Relaxed structures from a DFT study of interstitial H in amorphous In-Ga-Zn oxide (In:Ga:Zn = 4:2:3)

They can include metastable forms and reference structures, such as a clean host or a free molecule. Learned potentials proposed many of the starting structures, and made any amorphous part.

A periodic cell (Ga16In32O96Zn24), relaxed in r2SCAN:
168
Lattice="13.0016 0 0 0 13.0016 0 0 0 13.0016" pbc="T T T"
O 7.887 8.63 0.109
O 9.777 6.266 0.299
In 7.444 10.659 0.272
Zn 9.576 4.199 0.635
Zn 11.771 5.926 0.592
O 1.394 12.582 0.571
O 3.264 2.419 0.652
O 12.216 1.746 0.789
O 4.636 7.944 0.795
O 11.137 11.89 0.898
Ga 2.244 3.864 1.044
O 5.898 5.173 1.02
O 3.036 5.444 1.304
Ga 4.167 9.678 1.273
O 10.62 9.294 1.392
Zn 12.647 12.945 1.416
Zn 1.731 6.912 1.478
O 12.851 7.196 1.509
O 5.662 10.744 1.508
O 6.037 0.992 1.58
Ga 4.572 6.344 1.712
In 8.92 7.736 1.744
O 11.251 4.451 1.828
O 8.187 11.749 1.947
In 8.033 1.033 1.958
Ga 12.546 3.101 1.994
O 8.49 3.332 2.124
O 2.871 10.365 2.344
Zn 2.067 12.087 2.324
Zn 5.096 12.485 2.287
Ga 11.972 8.474 2.422
Zn 9.95 11.007 2.414
O 1.172 3.728 2.521
In 6.808 4.555 2.865
O 7.72 6.526 2.939
O 2.797 7.628 2.901
O 3.423 0.192 3.076
O 10.602 7.492 3.255
O 8.659 9.37 3.32
O 0.317 12.483 3.289
O 9.427 0.937 3.434
O 0.053 9.566 3.397
Zn 11.219 5.689 3.523
O 5.055 6.098 3.471
Zn 3.849 2.003 3.716
O 12.142 2.533 3.746
O 5.463 3.053 3.739
Zn 2.046 9.233 3.711
In 10.012 2.906 3.783
In 7.196 10.796 3.778
O 5.707 12.177 4.124
O 10.683 11.241 4.229
Ga 12.505 11.096 4.254
O 12.881 5.776 4.432
Zn 0.494 1.043 4.508
In 6.528 7.227 4.541
O 9.91 4.79 4.586
O 2.062 2.317 4.679
In 0.874 4.011 4.679
In 3.306 6.69 4.655
O 6.17 9.271 4.735
In 9.679 8.559 4.934
O 7.058 4.627 5.049
In 3.699 12.267 5.044
O 3.033 10.305 5.304
In 9.933 12.982 5.281
Ga 5.972 3.124 5.528
O 2.536 5.04 5.543
O 1.776 8.109 5.478
O 8.047 11.911 5.486
O 4.501 1.212 5.555
Zn 6.387 0.073 5.786
O 10.007 2.14 5.792
Ga 8.635 5.205 5.823
O 8.354 7.104 5.839
O 1.84 0.066 5.929
O 12.105 0.474 5.944
In 0.072 7.053 6.024
O 4.85 7.315 5.97
O 11.377 8.183 6.002
O 12.944 10.829 6.058
In 4.816 9.53 6.328
O 6.968 1.819 6.513
In 2.809 1.823 6.628
O 12.915 3.365 6.615
Ga 11.623 2.123 6.748
Ga 1.793 9.644 6.696
O 5.069 11.684 6.815
O 9.364 9.546 6.979
Ga 0.554 12.367 7.047
O 5.02 3.579 7.056
Zn 3.461 4.691 7.144
Zn 8.484 11.322 7.319
O 8.823 4.345 7.399
In 11.629 9.698 7.41
O 9.47 0.045 7.478
In 8.759 2.224 7.543
O 0.628 6.047 7.724
In 8.131 8.074 7.845
O 0.449 8.716 7.783
Zn 5.282 7.085 7.89
O 3.211 8.965 7.898
O 6.183 8.96 7.884
O 1.809 11.165 7.881
O 2.357 3.222 8.109
O 7.004 6.4 8.236
O 3.674 0.958 8.423
O 12.913 0.282 8.5
O 10.743 2.314 8.481
In 0.564 4.165 8.481
O 3.826 6.051 8.529
Ga 4.669 12.429 8.451
In 5.633 2.312 8.622
In 1.983 7.29 8.671
O 11.045 10.959 8.972
In 10.859 0.18 9.098
O 6.172 0.331 9.093
O 7.939 10.855 9.152
In 8.027 5.037 9.284
O 7.609 2.917 9.389
Ga 2.479 10.3 9.394
O 9.987 5.549 9.727
In 6.111 9.905 9.75
O 4.291 11.043 9.656
Zn 2.822 2.098 9.797
Zn 10.751 3.822 9.951
O 1.909 5.364 10.033
O 8.664 8.167 10.023
O 4.381 3.269 10.085
Ga 3.721 4.982 10.094
O 12.623 3.715 10.243
In 9.655 10.011 10.192
Zn 7.499 12.503 10.199
Zn 0.666 12.857 10.22
O 2.038 8.629 10.315
O 9.127 0.494 10.432
O 1.696 11.383 10.687
O 5.518 8.314 10.858
O 1.523 1.489 11.031
O 11.843 0.489 11.091
In 8.308 2.319 11.346
O 7.457 5.736 11.29
In 10.137 6.888 11.273
O 11.114 8.853 11.353
O 6.512 11.275 11.487
Zn 0.872 5.348 11.601
O 4.504 5.752 11.551
Zn 7.197 7.657 11.567
O 12.223 6.408 11.715
In 0.284 8.269 11.686
Zn 4.516 11.562 11.696
In 12.739 2.358 11.82
O 10.029 3.382 11.849
In 3.717 7.875 11.832
O 4.205 0.385 11.987
O 6.52 3.143 12.128
O 9.55 10.962 12.064
Ga 6.069 4.959 12.211
In 10.217 0 12.333
O 1.859 7.144 12.501
O 3.506 10.083 12.532
Zn 1.671 10.922 12.561
Zn 2.449 0.888 12.663
O 0.753 3.947 12.893
O 0.038 9.931 12.87
Ga 11.186 10.174 12.87
O 8.596 1.04 12.995
In 5.156 1.898 12.99

A periodic cell (Ga16In32O96Zn24), relaxed in r2SCAN:
168
Lattice="13.0016 0 0 0 13.0016 0 0 0 13.0016" pbc="T T T"
O 7.952 8.656 0.142
In 7.522 10.738 0.232
Zn 11.637 5.99 0.539
O 9.69 6.343 0.464
O 1.423 12.529 0.518
O 3.359 2.365 0.588
O 12.222 1.731 0.686
O 4.765 7.894 0.738
Zn 9.475 4.285 0.759
O 11.164 11.896 0.851
Ga 2.317 3.778 1.003
O 5.764 5.103 1.086
O 2.961 5.441 1.213
Ga 4.219 9.666 1.233
O 10.615 9.342 1.425
Zn 12.686 12.949 1.361
O 6.098 0.954 1.457
Zn 1.625 6.848 1.529
O 12.775 7.216 1.471
O 5.724 10.706 1.475
O 11.28 4.46 1.794
Ga 4.457 6.334 1.778
In 8.076 1.043 1.905
Ga 12.576 3.099 1.884
In 8.921 7.779 1.89
O 8.222 11.757 1.931
O 8.452 3.329 2.169
Zn 5.134 12.49 2.219
Zn 2.109 12.02 2.262
Ga 11.961 8.501 2.438
O 2.954 10.311 2.363
Zn 10.004 11.097 2.391
O 1.22 3.662 2.461
O 2.883 7.541 2.829
In 6.758 4.545 2.888
O 3.45 0.146 3.025
O 7.661 6.522 2.955
O 0.363 12.444 3.221
O 9.543 0.881 3.303
O 10.629 7.515 3.312
O 8.65 9.357 3.368
O 0.121 9.557 3.351
Zn 11.275 5.692 3.477
O 5.034 6.049 3.512
O 12.192 2.51 3.648
Zn 3.892 1.942 3.696
In 10.069 2.878 3.697
O 5.498 3.004 3.748
Zn 2.109 9.172 3.687
In 7.182 10.771 3.749
O 5.728 12.177 4.06
Ga 12.559 11.082 4.225
O 10.728 11.173 4.207
Zn 0.575 1.006 4.428
O 12.95 5.774 4.358
O 9.933 4.779 4.483
O 2.122 2.284 4.648
In 0.901 3.969 4.606
In 6.52 7.206 4.58
In 3.322 6.662 4.69
O 6.173 9.255 4.753
In 9.705 8.591 4.98
In 3.749 12.2 5
O 7.07 4.617 5.081
In 9.961 12.941 5.199
O 3.088 10.234 5.302
O 1.782 8.055 5.414
O 8.056 11.917 5.414
O 4.557 1.152 5.524
Ga 5.992 3.104 5.537
O 2.513 5.018 5.542
O 10.015 2.087 5.66
Ga 8.697 5.192 5.749
Zn 6.404 0.078 5.759
O 12.171 0.398 5.809
O 8.381 7.085 5.833
O 1.906 0.007 5.864
In 0.087 6.975 6.022
O 4.868 7.283 6
O 11.389 8.117 6.033
O 12.991 10.764 6.021
In 4.854 9.507 6.381
O 12.928 3.328 6.478
In 2.861 1.769 6.602
O 7.01 1.833 6.553
Ga 11.671 2.041 6.579
Ga 1.828 9.562 6.669
O 5.136 11.665 6.794
O 4.957 3.517 7.022
O 9.381 9.536 6.985
Ga 0.632 12.3 6.985
Zn 3.383 4.626 7.165
Zn 8.475 11.327 7.248
O 9.04 4.35 7.318
In 11.679 9.656 7.399
O 9.543 12.976 7.389
In 8.883 2.197 7.491
O 0.584 5.941 7.735
O 0.481 8.616 7.727
In 8.133 8.036 7.826
O 1.847 11.081 7.84
Zn 5.299 7.013 7.918
O 3.214 8.876 7.907
O 6.191 8.887 7.913
O 2.28 3.152 8.091
O 10.876 2.174 8.26
O 7.038 6.325 8.262
O 0.009 0.217 8.429
O 3.704 0.893 8.38
In 0.417 4.023 8.425
O 3.819 5.99 8.522
Ga 4.752 12.388 8.454
In 5.694 2.321 8.593
In 1.946 7.19 8.687
In 10.942 0.186 9.014
O 11.159 10.924 8.972
O 6.186 0.376 9.129
In 8.238 4.994 9.139
O 7.956 10.999 9.081
O 7.696 2.963 9.335
Ga 2.572 10.229 9.337
O 4.411 10.943 9.593
Zn 2.859 2.05 9.729
In 6.335 9.76 9.826
O 9.793 6 9.973
O 8.326 8.494 9.968
O 4.403 3.231 10.053
Ga 3.72 4.938 10.1
O 1.907 5.329 10.068
In 9.659 10.092 10.113
Zn 0.758 12.786 10.136
O 12.453 3.664 10.184
Zn 7.543 12.562 10.191
O 1.931 8.587 10.29
O 9.19 0.569 10.387
O 1.876 11.382 10.632
Zn 11.072 4.835 10.752
O 11.915 0.432 11.015
O 1.582 1.429 10.976
O 5.321 8.399 10.961
In 8.447 2.422 11.297
O 10.858 8.751 11.44
O 6.564 11.264 11.464
O 4.458 5.725 11.568
In 9.18 7.237 11.572
In 0.055 8.159 11.621
Zn 4.517 11.476 11.581
In 12.812 2.311 11.707
O 7.313 6.131 11.675
O 12.242 6.199 11.696
Zn 1.06 5.385 11.755
In 3.501 7.909 11.769
O 4.263 0.306 11.951
O 9.94 3.694 11.957
O 9.534 11.024 12.02
O 6.589 3.2 12.065
In 10.29 0.038 12.282
Ga 6.032 4.972 12.274
Zn 6.382 7.739 12.426
O 1.729 7.184 12.538
O 3.464 10.051 12.549
Zn 1.622 10.873 12.473
Zn 2.514 0.823 12.614
O 12.953 9.928 12.648
In 5.236 1.867 12.847
O 0.845 3.832 12.833
Ga 11.114 10.163 12.842
O 8.72 1.149 12.961

A periodic cell (Ga16HIn32O96Zn24, charge +1), relaxed in r2SCAN:
169
Lattice="13.0016 0 0 0 13.0016 0 0 0 13.0016" pbc="T T T"
O 7.976 8.699 0.147
H 2.081 6.513 0.152
In 7.543 10.777 0.201
O 9.714 6.361 0.436
Zn 11.648 6.018 0.52
O 1.428 12.516 0.503
O 3.317 2.404 0.619
O 12.265 1.738 0.713
Zn 9.455 4.319 0.743
O 4.705 7.911 0.752
O 11.176 11.896 0.805
Ga 2.297 3.848 0.917
O 5.571 5.077 1.1
O 2.789 5.579 1.092
Ga 4.221 9.704 1.177
O 12.88 7.169 1.441
O 10.66 9.336 1.391
O 5.722 10.742 1.404
Zn 12.691 12.941 1.353
O 6.091 1.023 1.517
Ga 12.597 3.164 1.843
O 11.265 4.481 1.782
Ga 4.294 6.391 1.82
In 8.088 1.065 1.896
In 8.949 7.794 1.865
O 8.238 11.77 1.92
O 8.445 3.356 2.158
Zn 2.117 11.964 2.237
Zn 5.156 12.494 2.189
O 2.954 10.245 2.348
O 1.173 4.008 2.42
Zn 1.247 6.203 2.443
Ga 12.022 8.485 2.359
Zn 10.026 11.09 2.356
In 6.706 4.574 2.838
O 7.673 6.52 2.9
O 2.767 7.348 2.943
O 3.452 0.117 2.982
O 9.611 0.899 3.241
O 0.374 12.412 3.196
O 10.672 7.532 3.271
O 8.677 9.361 3.341
O 0.146 9.512 3.352
Zn 11.265 5.714 3.452
O 5.033 6.086 3.506
Zn 3.926 1.915 3.639
O 12.267 2.563 3.614
In 10.1 2.896 3.659
O 5.475 3.044 3.737
Zn 2.125 9.099 3.663
In 7.218 10.783 3.734
O 5.744 12.168 4.031
O 0.065 5.854 4.187
Ga 12.578 11.048 4.201
O 10.746 11.162 4.179
Zn 0.604 0.975 4.388
O 10.017 4.776 4.512
In 6.565 7.224 4.541
O 2.128 2.292 4.561
In 0.875 3.942 4.634
O 6.208 9.266 4.734
In 3.398 6.648 4.816
In 9.746 8.611 4.947
O 7.092 4.64 5.037
In 3.763 12.181 4.959
In 9.988 12.948 5.152
O 3.119 10.217 5.282
O 1.823 8.051 5.449
O 8.081 11.941 5.384
O 4.563 1.133 5.467
Ga 6.012 3.137 5.509
O 10.019 2.089 5.619
O 2.454 5.028 5.589
Zn 6.41 0.089 5.724
Ga 8.718 5.201 5.713
O 1.913 0.013 5.815
O 12.188 0.423 5.773
O 8.417 7.094 5.801
In 0.114 6.989 5.976
O 4.952 7.303 6.023
O 11.415 8.108 6.01
O 0.005 10.772 6.003
O 12.86 3.397 6.443
In 4.896 9.527 6.368
In 2.889 1.763 6.542
O 7.009 1.849 6.521
Ga 11.664 2.047 6.552
Ga 1.856 9.586 6.658
O 5.156 11.673 6.768
O 4.942 3.509 6.983
O 9.411 9.547 6.952
Ga 0.649 12.314 6.956
Zn 3.367 4.596 7.19
Zn 8.502 11.342 7.218
O 9.039 4.334 7.274
In 11.697 9.661 7.378
O 9.563 12.999 7.356
In 8.887 2.184 7.46
O 0.516 5.972 7.714
O 0.503 8.652 7.721
In 8.151 8.052 7.794
O 1.885 11.115 7.809
O 3.229 8.89 7.915
O 6.213 8.911 7.915
O 2.231 3.112 8.027
Zn 5.314 7.046 7.952
O 10.896 2.197 8.243
O 3.715 0.9 8.341
O 7.053 6.348 8.252
O 0.018 0.238 8.396
In 0.398 4.039 8.389
Ga 4.758 12.388 8.427
O 3.818 6.015 8.492
In 5.686 2.316 8.561
In 1.93 7.205 8.647
O 11.179 10.943 8.943
In 10.95 0.195 8.987
O 6.189 0.378 9.101
In 8.23 4.971 9.074
O 7.992 11.015 9.053
O 7.686 2.955 9.314
Ga 2.581 10.242 9.314
O 4.42 10.958 9.585
Zn 2.836 2.05 9.678
In 6.374 9.789 9.82
O 1.896 5.268 9.938
O 8.351 8.503 9.938
O 4.379 3.239 9.998
O 9.739 5.97 9.987
Ga 3.72 4.948 10.064
In 9.688 10.096 10.081
Zn 0.77 12.794 10.093
O 12.508 3.735 10.231
Zn 7.563 12.584 10.152
O 1.924 8.579 10.284
O 9.203 0.596 10.357
O 1.858 11.378 10.601
Zn 10.999 4.797 10.75
O 11.91 0.421 10.999
O 1.583 1.436 10.962
O 5.404 8.432 10.992
In 8.404 2.426 11.291
O 10.876 8.757 11.413
O 6.585 11.305 11.434
Zn 0.846 5.166 11.475
O 4.439 5.757 11.521
In 9.149 7.256 11.557
In 0.064 8.126 11.616
Zn 4.546 11.519 11.559
In 12.782 2.256 11.699
O 12.206 6.21 11.658
In 3.556 7.958 11.688
O 7.294 6.17 11.825
O 4.272 0.328 12.012
O 9.941 3.644 11.969
O 9.543 11.02 11.989
O 6.558 3.238 12.071
In 10.26 0.032 12.251
Ga 5.978 5.007 12.305
O 1.81 7.039 12.335
Zn 1.617 10.875 12.438
Zn 6.377 7.772 12.531
O 3.47 10.07 12.494
Zn 2.505 0.831 12.612
O 12.987 9.872 12.669
O 0.783 3.813 12.822
Ga 11.137 10.162 12.804
O 8.658 1.108 12.925
In 5.224 1.909 12.897

A periodic cell (Ga16HIn32O96Zn24, charge +1), relaxed in HSE06:
169
Lattice="13.0016 0 0 0 13.0016 0 0 0 13.0016" pbc="T T T"
H 2.083 6.526 0.149
O 7.963 8.713 0.179
In 7.524 10.771 0.213
O 9.715 6.391 0.433
Zn 11.648 6.05 0.511
O 1.447 12.512 0.502
O 3.325 2.413 0.617
O 12.31 1.761 0.703
Zn 9.457 4.338 0.745
O 4.688 7.915 0.764
O 11.184 11.908 0.772
Ga 2.296 3.85 0.913
O 5.571 5.077 1.11
O 2.788 5.579 1.095
Ga 4.202 9.708 1.173
Zn 12.703 12.948 1.329
O 10.662 9.354 1.403
O 5.69 10.761 1.36
O 6.113 1.023 1.522
O 12.872 7.174 1.469
O 11.276 4.498 1.76
Ga 4.288 6.39 1.823
In 8.101 1.082 1.878
Ga 12.589 3.172 1.854
In 8.945 7.804 1.873
O 8.229 11.758 1.921
O 8.441 3.372 2.16
Zn 2.125 11.973 2.245
Zn 5.185 12.492 2.212
O 2.941 10.239 2.348
Zn 10.042 11.129 2.329
O 1.172 3.999 2.416
Zn 1.246 6.195 2.447
Ga 12.011 8.491 2.372
In 6.697 4.579 2.848
O 7.67 6.529 2.903
O 3.471 0.102 3.006
O 2.763 7.332 2.96
O 0.375 12.42 3.188
O 9.576 0.924 3.252
O 10.667 7.525 3.27
Zn 11.277 5.706 3.447
O 8.679 9.338 3.381
O 0.128 9.518 3.367
O 5.04 6.108 3.505
O 12.243 2.59 3.615
Zn 3.912 1.911 3.667
In 10.083 2.903 3.669
O 5.459 3.051 3.748
Zn 2.114 9.088 3.656
In 7.264 10.79 3.779
O 5.759 12.142 4.049
O 10.751 11.232 4.144
O 0.067 5.843 4.212
Ga 12.569 11.065 4.196
Zn 0.592 0.971 4.395
O 10.011 4.779 4.502
In 6.562 7.255 4.518
O 2.104 2.284 4.585
In 0.877 3.943 4.649
In 3.404 6.644 4.818
O 6.225 9.28 4.752
O 7.101 4.609 5.021
In 9.735 8.548 4.962
In 3.775 12.171 4.969
In 9.99 12.966 5.149
O 3.139 10.213 5.299
O 8.102 11.948 5.398
O 4.549 1.122 5.482
Ga 6.018 3.124 5.509
O 1.831 8.047 5.451
O 10.019 2.089 5.619
O 2.489 5.009 5.566
Zn 6.413 0.078 5.736
Ga 8.708 5.193 5.697
O 12.189 0.447 5.774
O 8.393 7.076 5.807
O 1.915 12.993 5.821
In 0.118 7.003 5.976
O 4.957 7.317 6.004
O 11.416 8.101 6.015
O 12.968 10.786 6.001
In 4.909 9.529 6.372
In 2.874 1.728 6.55
O 7.019 1.838 6.512
O 12.85 3.41 6.456
Ga 11.659 2.059 6.558
Ga 1.873 9.572 6.664
O 5.156 11.667 6.78
O 9.404 9.51 6.948
O 4.977 3.507 6.995
Ga 0.64 12.3 6.953
Zn 3.381 4.571 7.18
Zn 8.543 11.324 7.226
O 9.034 4.319 7.252
In 8.884 2.176 7.447
In 11.701 9.655 7.373
O 9.574 12.998 7.352
O 0.554 5.977 7.692
O 0.5 8.648 7.708
In 8.135 8.057 7.804
O 1.869 11.097 7.804
Zn 5.33 7.017 7.92
O 3.225 8.886 7.925
O 6.202 8.903 7.926
O 2.225 3.099 8.006
O 10.874 2.188 8.238
O 3.704 0.888 8.341
O 7.072 6.351 8.275
O 12.994 0.204 8.392
In 0.419 4.06 8.383
Ga 4.756 12.389 8.432
O 3.822 6.008 8.474
In 5.692 2.322 8.569
In 1.946 7.206 8.637
O 11.14 10.92 8.924
In 10.94 0.197 8.982
In 8.255 4.959 9.042
O 6.18 0.389 9.098
O 7.985 10.993 9.054
O 7.689 2.965 9.315
Ga 2.573 10.242 9.312
O 4.413 10.963 9.589
Zn 2.84 2.055 9.668
In 6.367 9.78 9.826
O 1.91 5.278 9.925
O 8.348 8.497 9.943
O 4.376 3.249 9.971
O 9.726 5.956 9.994
Ga 3.732 4.959 10.053
In 9.678 10.082 10.09
Zn 7.557 12.57 10.135
Zn 0.753 12.793 10.094
O 12.517 3.736 10.211
O 1.916 8.561 10.277
O 9.188 0.598 10.356
O 1.824 11.358 10.589
Zn 11.006 4.796 10.754
O 11.893 0.453 10.991
O 1.587 1.426 10.954
O 5.396 8.453 11.018
In 8.4 2.431 11.292
O 10.861 8.747 11.413
O 6.596 11.29 11.435
Zn 0.861 5.185 11.465
O 4.453 5.757 11.51
O 12.222 6.225 11.649
In 9.133 7.243 11.552
In 0.068 8.131 11.593
Zn 4.562 11.514 11.573
In 12.807 2.268 11.688
In 3.553 7.97 11.692
O 7.288 6.18 11.873
O 4.293 0.327 12.034
O 9.908 3.667 11.96
O 9.549 11.017 11.982
O 6.542 3.227 12.073
In 10.253 0.021 12.223
Ga 5.977 5.003 12.316
O 1.818 7.054 12.34
Zn 1.605 10.874 12.433
O 3.454 10.063 12.491
Zn 2.52 0.833 12.605
Zn 6.368 7.778 12.557
O 12.972 9.86 12.643
O 0.819 3.816 12.786
Ga 11.127 10.148 12.799
O 8.689 1.123 12.923
In 5.226 1.905 12.924

A periodic cell (Ga16In32O96Zn24), relaxed in HSE06:
168
Lattice="13.0016 0 0 0 13.0016 0 0 0 13.0016" pbc="T T T"
O 7.942 8.681 0.183
In 7.503 10.74 0.244
Zn 11.638 6.027 0.535
O 9.695 6.375 0.465
O 1.441 12.529 0.516
O 3.363 2.373 0.59
O 12.256 1.753 0.668
Zn 9.481 4.308 0.762
O 4.742 7.898 0.756
O 11.169 11.915 0.815
Ga 2.312 3.778 1.006
O 5.749 5.09 1.103
O 2.954 5.44 1.219
Ga 4.201 9.675 1.227
Zn 12.697 12.96 1.335
O 10.618 9.369 1.439
O 5.692 10.728 1.43
O 6.117 0.967 1.481
Zn 1.629 6.861 1.524
O 12.779 7.246 1.471
O 11.297 4.481 1.772
Ga 4.446 6.329 1.785
In 8.09 1.058 1.886
Ga 12.572 3.109 1.883
In 8.919 7.79 1.899
O 8.212 11.744 1.936
O 8.45 3.342 2.169
Zn 5.165 12.487 2.242
Zn 2.116 12.026 2.267
Ga 11.955 8.516 2.445
O 2.936 10.301 2.359
Zn 10.024 11.146 2.361
O 1.218 3.651 2.464
In 6.749 4.546 2.896
O 2.871 7.527 2.852
O 3.468 0.127 3.047
O 7.659 6.526 2.954
O 0.363 12.451 3.211
O 9.511 0.899 3.31
O 10.633 7.512 3.305
O 8.649 9.326 3.413
O 0.106 9.563 3.371
Zn 11.287 5.686 3.475
O 5.041 6.072 3.513
O 12.167 2.525 3.632
Zn 3.88 1.932 3.72
In 10.057 2.879 3.699
Zn 2.101 9.165 3.691
O 5.477 3.013 3.76
In 7.231 10.777 3.798
O 5.743 12.147 4.079
Ga 12.552 11.1 4.222
O 10.732 11.238 4.172
Zn 0.557 1.008 4.425
O 12.945 5.762 4.389
O 9.93 4.776 4.467
In 0.91 3.972 4.614
In 6.522 7.241 4.552
O 2.099 2.276 4.671
In 3.331 6.66 4.698
O 6.186 9.27 4.771
In 9.701 8.528 4.995
In 3.76 12.185 5.007
O 7.081 4.585 5.064
In 9.964 12.955 5.194
O 3.104 10.224 5.316
O 1.788 8.046 5.425
O 8.075 11.925 5.429
O 4.544 1.136 5.535
Ga 5.995 3.092 5.537
O 2.534 5.01 5.527
O 10.012 2.083 5.654
Ga 8.69 5.183 5.724
Zn 6.403 0.066 5.769
O 12.171 0.42 5.803
O 8.36 7.065 5.838
O 1.909 12.984 5.867
In 0.093 6.979 6.03
O 4.881 7.295 5.983
O 11.39 8.102 6.045
O 12.951 10.776 6.022
In 4.865 9.505 6.389
O 7.016 1.824 6.547
O 12.906 3.347 6.48
In 2.848 1.732 6.607
Ga 11.664 2.05 6.577
Ga 1.847 9.542 6.678
O 5.133 11.655 6.805
O 4.979 3.508 7.028
O 9.373 9.498 6.978
Ga 0.629 12.283 6.98
Zn 3.386 4.597 7.159
O 9.044 4.33 7.284
Zn 8.519 11.308 7.256
In 11.686 9.645 7.396
O 9.558 12.973 7.383
In 8.881 2.183 7.476
O 0.607 5.946 7.73
O 0.48 8.611 7.72
In 8.118 8.041 7.834
O 1.835 11.059 7.834
Zn 5.317 6.981 7.888
O 3.215 8.868 7.914
O 6.182 8.877 7.928
O 2.261 3.134 8.066
O 10.859 2.165 8.25
O 7.06 6.326 8.289
O 12.988 0.183 8.421
O 3.689 0.878 8.379
In 0.42 4.035 8.411
O 3.825 5.982 8.502
Ga 4.748 12.387 8.458
In 5.7 2.326 8.597
In 1.962 7.186 8.686
In 10.935 0.187 9.006
O 11.122 10.898 8.952
O 6.175 0.385 9.124
In 8.276 4.973 9.088
O 7.953 10.978 9.082
O 7.702 2.97 9.33
Ga 2.566 10.227 9.338
O 4.407 10.946 9.597
Zn 2.859 2.06 9.713
In 6.331 9.752 9.833
O 4.399 3.243 10.018
O 9.776 5.979 9.987
O 8.326 8.487 9.97
Ga 3.738 4.952 10.09
O 1.93 5.344 10.06
In 9.652 10.075 10.122
Zn 0.744 12.791 10.133
O 12.464 3.667 10.168
Zn 7.539 12.552 10.171
O 1.929 8.577 10.282
O 9.178 0.578 10.381
O 1.852 11.373 10.618
Zn 11.078 4.831 10.764
O 11.9 0.459 11.001
O 1.587 1.426 10.968
O 5.32 8.428 10.999
In 8.438 2.427 11.299
O 10.839 8.737 11.447
O 6.578 11.253 11.463
O 4.473 5.728 11.559
In 9.162 7.225 11.569
In 0.058 8.158 11.621
Zn 4.535 11.474 11.591
In 12.834 2.321 11.695
Zn 1.079 5.399 11.745
O 12.259 6.209 11.69
O 7.306 6.157 11.758
In 3.5 7.928 11.771
O 4.291 0.303 11.988
O 9.91 3.706 11.953
O 9.543 11.024 12.007
O 6.572 3.193 12.065
In 10.281 0.031 12.249
Ga 6.03 4.971 12.291
O 1.737 7.201 12.532
Zn 6.372 7.754 12.472
O 3.449 10.05 12.545
Zn 1.611 10.878 12.462
Zn 2.53 0.827 12.604
O 12.935 9.926 12.615
O 0.872 3.838 12.81
Ga 11.102 10.154 12.835
In 5.24 1.868 12.886
O 8.733 1.147 12.951
